Relaxed surfaces of Nb7C6 (R-3)

Miller indices refer to the conventional cell with roughly a = 8.4 Å, c = 7.8 Å. A slab's termination, or an adsorbate's site, needn't be the most stable one. Unless it was free, the lattice is the bulk crystal's, which may come from another functional.

A (12-32) slab (30 C and 35 Nb atoms), relaxed in r2SCAN:
65
Lattice="7.0973 0 0 1.3726 9.901 0 0 0 23.9855" pbc="T T F"
C 6.387 2.139 7.43
C 0.751 4.929 7.44
C 4.941 6.307 7.422
C 2.186 0.741 7.477
C 2.118 7.772 7.484
C 6.377 9.181 7.47
Nb 4.359 1.274 7.637
Nb 1.315 2.763 7.629
Nb 5.818 4.325 7.645
Nb 2.763 5.799 7.645
Nb 7.07 7.098 7.665
Nb 4.274 8.463 7.657
Nb 1.423 9.849 7.672
Nb 2.165 0.708 9.692
C 4.299 1.373 9.732
C 1.445 2.815 9.736
C 5.699 4.237 9.719
C 2.861 5.649 9.73
Nb 4.915 6.333 9.746
Nb 6.419 2.104 9.781
Nb 0.78 4.888 9.751
C 4.258 8.474 9.758
Nb 6.364 9.209 9.794
C 1.412 9.88 9.757
Nb 3.565 3.493 9.858
Nb 2.194 7.806 9.852
Nb 5.713 4.266 11.843
Nb 4.391 1.432 12.008
C 6.425 2.1 11.992
Nb 1.382 2.89 11.996
C 3.579 3.501 11.961
C 0.731 4.916 11.994
Nb 2.862 5.633 11.993
C 4.994 6.349 11.992
C 2.146 7.765 12.024
Nb 4.343 8.376 11.989
C 6.397 9.165 11.993
Nb 8.431 9.833 11.978
Nb 7.109 6.999 12.143
Nb 3.531 3.459 14.134
Nb 2.159 7.772 14.127
C 4.313 1.386 14.228
Nb 6.458 2.057 14.191
C 1.466 2.792 14.227
Nb 0.81 4.932 14.239
Nb 4.945 6.377 14.235
C 4.28 8.45 14.249
Nb 6.403 9.161 14.204
Nb 2.187 0.656 14.293
C 2.864 5.617 14.255
C 7.123 7.029 14.267
C 1.425 9.892 14.254
Nb 7.091 0.091 16.348
Nb 4.302 1.417 16.313
Nb 1.45 2.802 16.329
Nb 5.752 4.167 16.321
Nb 2.962 5.467 16.34
Nb 7.004 6.94 16.341
Nb 4.409 8.502 16.357
C 2.166 0.623 16.508
C 6.445 2.085 16.516
C 3.606 3.494 16.502
C 4.974 6.337 16.545
C 0.784 4.958 16.564
C 6.435 9.126 16.555

A (02-21) slab (24 C and 28 Nb atoms), relaxed in r2SCAN:
52
Lattice="7.0973 0 0 -2.1761 6.7555 0 0 0 27.327" pbc="T T F"
Nb 3.639 5.081 7.539
C -1.511 5.654 7.627
C 4.955 0.111 7.938
Nb 0.527 6.291 8.003
Nb -0.029 0.81 8.421
C 2.104 1.432 8.456
Nb 4.289 1.997 8.851
C -0.718 2.749 8.938
Nb 1.389 3.305 9.282
C 3.535 4.09 9.389
Nb -1.381 4.623 9.611
C 0.677 5.433 9.883
Nb 2.732 6.059 10.151
Nb 2.183 0.697 10.717
C 4.235 1.355 10.845
Nb 6.335 2.051 11.153
C 1.422 2.692 11.3
Nb 3.535 3.442 11.43
C 5.66 3.99 11.794
Nb 0.688 4.685 11.997
C 2.819 5.345 12.269
Nb 4.942 5.933 12.588
C -0.028 6.69 12.745
Nb 4.352 0.508 12.911
C 6.391 1.254 13.211
Nb 1.316 1.88 13.38
Nb 5.781 3.29 13.947
C 0.706 3.916 14.116
Nb 2.745 4.663 14.416
C 4.949 5.236 14.582
Nb -0.021 5.993 14.739
C 2.103 6.581 15.058
Nb 6.41 0.485 15.33
C 1.437 1.18 15.533
Nb 3.562 1.729 15.897
C 5.676 2.478 16.027
Nb 0.762 3.12 16.174
C 2.863 3.815 16.482
Nb 4.915 4.473 16.61
Nb 2.189 5.867 17.176
C 4.244 6.492 17.444
Nb 1.381 0.548 17.716
C 3.562 1.08 17.938
Nb 5.708 1.865 18.045
C 0.718 2.422 18.389
Nb 2.808 3.173 18.476
C 4.994 3.739 18.871
Nb 0.029 4.36 18.906
Nb 4.394 5.635 19.324
C 2.142 5.06 19.389
C -0.665 6.272 19.7
Nb 3.458 0.09 19.788
